Relaxed structures: RbCuF3

In RbCuF3, one Rb atom in 6 was replaced by Na, Sr or Ba. All runs used one cell of 30 atoms, in which the atoms and the lattice relaxed.

RbCuF3 (Cmmm), relaxed in r2SCAN:
{"group": "Cmmm", "cell": {"a": 8.407, "b": 8.408, "c": 3.951}, "sites": [["Cu", "2c", 0, 0.5, 0.5], ["Cu", "2d", 0, 0, 0.5], ["F", "2a", 0, 0, 0], ["F", "2b", 0, 0.5, 0], ["F", "4h", 0.2241, 0.5, 0.5], ["F", "4j", 0, 0.2241, 0.5], ["Rb", "4e", 0.25, 0.25, 0]]}

RbCuF3 (Cmmm), relaxed in PBEsol:
{"group": "Cmmm", "cell": {"a": 8.326, "b": 8.329, "c": 3.971}, "sites": [["Cu", "2c", 0, 0.5, 0.5], ["Cu", "2d", 0, 0, 0.5], ["F", "2a", 0, 0, 0], ["F", "2b", 0, 0.5, 0], ["F", "4h", 0.2277, 0.5, 0.5], ["F", "4j", 0, 0.2276, 0.5], ["Rb", "4e", 0.25, 0.25, 0]]}

RbCuF3 (Cmmm), relaxed in HSE06:
{"group": "Cmmm", "cell": {"a": 8.798, "b": 8.8, "c": 3.903}, "sites": [["Cu", "2c", 0, 0.5, 0.5], ["Cu", "2d", 0, 0, 0.5], ["F", "2a", 0, 0, 0], ["F", "2b", 0, 0.5, 0], ["F", "4h", 0.2103, 0.5, 0.5], ["F", "4j", 0, 0.2102, 0.5], ["Rb", "4e", 0.25, 0.25, 0]]}

Na substituting for Rb in RbCuF3 (Cmmm), 1 in 6, relaxed in r2SCAN:
30
Lattice="5.8324 0.001 3.9659 0.0013 5.8318 3.9655 -5.8313 -5.8312 3.9626" pbc="T T T"
Na 0 0 0
F -1.522 -1.303 1.91
Cu 2.916 0.001 1.983
Cu 0.001 2.916 1.983
F 2.943 0.017 3.949
F -0.027 2.941 3.947
Rb -2.905 -2.913 3.976
F 0.001 -2.915 3.964
F -2.915 0 3.964
Rb 0 0 3.964
Rb 2.917 2.916 3.966
F -4.291 -4.512 5.894
F 1.362 -1.581 5.947
Cu 2.937 0.014 5.93
F 1.576 1.355 5.938
F 4.53 1.527 5.882
F -1.36 1.583 5.947
Cu -0.016 2.939 5.929
F 1.306 4.309 5.879
F -1.304 -4.308 6.015
Cu 0.018 -2.938 5.965
F -4.528 -1.526 6.012
F -1.574 -1.353 5.956
Cu -2.934 -0.012 5.964
F 4.293 4.514 6
F 0.029 -2.939 7.947
F -2.94 -0.016 7.945
Rb 0.002 0.001 7.93
Rb 2.908 2.915 7.918
F 1.525 1.305 9.984

Na substituting for Rb in RbCuF3 (Cmmm), 1 in 6, relaxed in PBEsol:
30
Lattice="5.7247 -0.0006 4.0247 -0.0007 5.7248 4.0248 -5.7226 -5.7225 4.022" pbc="T T T"
Na 0 0 0
F -1.433 -1.35 1.957
Cu 2.862 0 2.012
Cu 0 2.862 2.012
Rb -2.857 -2.861 4.03
F 0.001 -2.862 4.023
F -2.862 0.001 4.023
Rb 0.005 0.005 4.025
F 2.92 0.004 4.014
F -0.01 2.922 4.013
Rb 2.862 2.862 4.025
F -4.272 -4.354 6.002
Cu 0.005 -2.881 6.049
F 1.399 -1.484 6.038
F -1.478 -1.394 6.047
Cu -2.878 -0.004 6.049
Cu 2.88 0.006 6.023
F 1.48 1.396 6.024
F 4.373 1.445 5.993
F -1.398 1.486 6.034
Cu -0.003 2.883 6.022
F 1.363 4.293 5.99
F -1.362 -4.291 6.082
F -4.371 -1.443 6.078
F 4.273 4.356 6.07
Rb -0.003 -0.003 8.046
Rb 2.859 2.862 8.042
F 0.011 -2.92 8.059
F -2.919 -0.003 8.057
F 1.434 1.352 10.114

Na substituting for Rb in RbCuF3 (Cmmm), 1 in 6, relaxed in HSE06:
30
Lattice="6.1498 0.0013 3.8871 0.0034 6.141 3.8841 -6.151 -6.1463 3.8868" pbc="T T T"
Na 0 0 0
F -1.714 -1.253 1.857
Cu 3.075 0.001 1.944
Cu 0.002 3.071 1.942
Rb -3.067 -3.076 3.894
F -0.001 -3.072 3.887
F -3.074 -0.003 3.885
Rb -0.005 -0.004 3.872
F 3.042 0.04 3.868
F -0.056 3.028 3.868
Rb 3.077 3.071 3.886
F -4.42 -4.871 5.745
F 4.912 1.695 5.714
F 1.241 4.435 5.735
Cu 0.038 -3.094 5.847
F 1.34 -1.774 5.812
F -1.773 -1.335 5.819
Cu -3.09 -0.03 5.846
Cu 3.092 0.026 5.812
F 1.775 1.331 5.839
F -1.338 1.77 5.846
Cu -0.036 3.09 5.811
F -1.239 -4.439 5.923
F -4.91 -1.699 5.944
F 4.422 4.867 5.913
F 0.058 -3.032 7.79
F -3.04 -0.044 7.79
Rb 0.007 0 7.786
Rb 3.069 3.072 7.764
F 1.716 1.249 9.8

Sr substituting for Rb in RbCuF3 (Cmmm), 1 in 6, relaxed in r2SCAN:
30
Lattice="5.7638 0.0012 4.0748 0.0007 5.7627 4.0761 -5.7622 -5.7601 4.0708" pbc="T T T"
Sr 0 0 0
F -1.366 -1.358 1.937
Cu 2.882 0.001 2.037
Cu 0 2.881 2.038
Rb -2.855 -2.855 4.075
F 0.001 -2.879 4.073
F -2.881 0.001 4.073
Rb 0.008 0.009 4.107
F 3.028 0 4.069
Rb 2.882 2.882 4.075
F -0.011 3.025 4.071
F -4.372 -4.374 6.031
F 4.405 1.381 6.016
F 1.373 4.397 6.019
Cu 0.004 -2.881 6.108
F 1.456 -1.457 6.109
F -1.454 -1.449 6.128
Cu -2.884 0.001 6.109
Cu 2.886 0.002 6.113
F -1.454 1.461 6.113
F 1.456 1.453 6.093
Cu -0.002 2.885 6.113
F -1.371 -4.393 6.203
F -4.403 -1.377 6.206
F 4.375 4.378 6.191
Rb -0.006 -0.005 8.115
Rb 2.857 2.859 8.146
F 0.013 -3.022 8.151
F -3.026 0.004 8.153
F 1.368 1.361 10.284

Sr substituting for Rb in RbCuF3 (Cmmm), 1 in 6, relaxed in PBEsol:
30
Lattice="5.7531 -0.0001 4.0659 -0.0006 5.7522 4.0673 -5.7515 -5.7495 4.0637" pbc="T T T"
Sr 0 0 0
F -1.36 -1.353 1.93
Cu 2.877 0 2.033
Cu 0 2.876 2.034
F 0.001 -2.875 4.065
Rb -2.849 -2.85 4.066
F -2.876 0.001 4.065
Rb 0.006 0.007 4.101
F 3.025 -0.004 4.06
Rb 2.876 2.876 4.067
F -0.008 3.024 4.062
F -4.366 -4.367 6.017
F 4.399 1.375 6
F 1.37 4.393 6.003
Cu 0.002 -2.878 6.097
F 1.454 -1.455 6.098
F -1.452 -1.447 6.118
Cu -2.881 0.001 6.098
Cu 2.882 0.001 6.099
F 1.454 1.45 6.079
F -1.453 1.457 6.099
Cu -0.001 2.881 6.099
F -1.369 -4.391 6.194
F -4.398 -1.373 6.197
F 4.367 4.369 6.179
F 0.009 -3.021 8.135
F -3.024 0.006 8.137
Rb -0.005 -0.005 8.096
Rb 2.85 2.852 8.131
F 1.361 1.356 10.267

Ba substituting for Rb in RbCuF3 (Cmmm), 1 in 6, relaxed in r2SCAN:
30
Lattice="5.7924 -0.0014 4.0939 -0.0014 5.792 4.094 -5.7869 -5.7866 4.0876" pbc="T T T"
Ba 0 0 0
F -1.411 -1.395 1.988
Cu 2.896 -0.001 2.047
Cu -0.001 2.896 2.047
Rb -2.864 -2.865 4.089
F 0.003 -2.894 4.091
F -2.894 0.003 4.091
Rb 0.007 0.008 4.127
F 2.977 -0.002 4.092
Rb 2.895 2.895 4.094
F -0.005 2.978 4.097
F -4.369 -4.377 6.084
Cu 0.007 -2.88 6.123
F 1.453 -1.461 6.136
F -1.456 -1.443 6.145
Cu -2.88 0.006 6.125
F 1.46 1.448 6.131
F 4.392 1.413 6.084
F -1.449 1.465 6.139
F 1.401 4.38 6.087
F -1.397 -4.376 6.189
F -4.388 -1.409 6.191
Cu 2.884 -0.002 6.151
Cu -0.003 2.884 6.152
F 4.373 4.381 6.191
Rb -0.003 -0.004 8.148
F 0.009 -2.974 8.179
F -2.973 0.006 8.184
Rb 2.868 2.869 8.186
F 1.415 1.399 10.287

Ba substituting for Rb in RbCuF3 (Cmmm), 1 in 6, relaxed in PBEsol:
30
Lattice="5.777 -0.0014 4.0856 -0.0013 5.777 4.0856 -5.772 -5.7721 4.0799" pbc="T T T"
Ba 0 0 0
F -1.397 -1.393 1.978
Cu 2.889 -0.001 2.043
Cu -0.001 2.889 2.043
Rb -2.856 -2.855 4.08
F 0.003 -2.887 4.083
F -2.887 0.002 4.083
Rb 0.006 0.006 4.121
F 2.977 -0.002 4.083
Rb 2.888 2.888 4.086
F -0.003 2.978 4.086
F -4.365 -4.363 6.068
Cu 0.006 -2.876 6.114
F 1.455 -1.454 6.125
F -1.449 -1.446 6.134
Cu -2.875 0.006 6.115
Cu 2.879 -0.002 6.136
F 1.453 1.449 6.117
F 4.38 1.402 6.067
F -1.452 1.457 6.126
Cu -0.002 2.88 6.137
F 1.4 4.379 6.069
F -1.397 -4.376 6.182
F -4.376 -1.399 6.184
F 4.369 4.367 6.183
Rb -0.002 -0.003 8.13
F 0.007 -2.974 8.165
F -2.973 0.005 8.168
Rb 2.86 2.858 8.171
F 1.401 1.397 10.273

Ba substituting for Rb in RbCuF3 (Cmmm), 1 in 6, relaxed in HSE06 (doubtful: it relaxed to a cell whose proportions differ from the given one's by over 8%):
30
Lattice="6.1567 -0.002 3.9582 -0.0046 6.158 3.9621 -6.1543 -6.1504 3.9578" pbc="T T T"
Ba 0 0 0
F -1.678 -1.227 1.888
Cu 3.078 -0.001 1.979
Cu -0.002 3.079 1.981
F 3.133 0.09 3.949
F 0.001 -3.076 3.958
Rb -3.044 -3.046 3.955
F -3.079 0.004 3.96
Rb -0.008 0.01 4.021
F -0.099 3.128 3.964
Rb 3.076 3.078 3.96
F -4.484 -4.886 5.839
F 4.91 1.66 5.825
Cu 0.045 -3.083 5.931
F 1.372 -1.754 5.911
F -1.751 -1.356 5.935
Cu -3.079 -0.03 5.94
Cu 3.077 0.036 5.938
F 1.749 1.362 5.943
Cu -0.047 3.088 5.948
F 1.23 4.485 5.854
F -1.233 -4.48 6.024
F -1.374 1.759 5.967
F 4.482 4.891 6.039
F -4.913 -1.655 6.053
F 0.097 -3.122 7.914
F -3.135 -0.085 7.929
Rb 0.006 -0.004 7.857
Rb 3.042 3.051 7.923
F 1.675 1.232 9.99
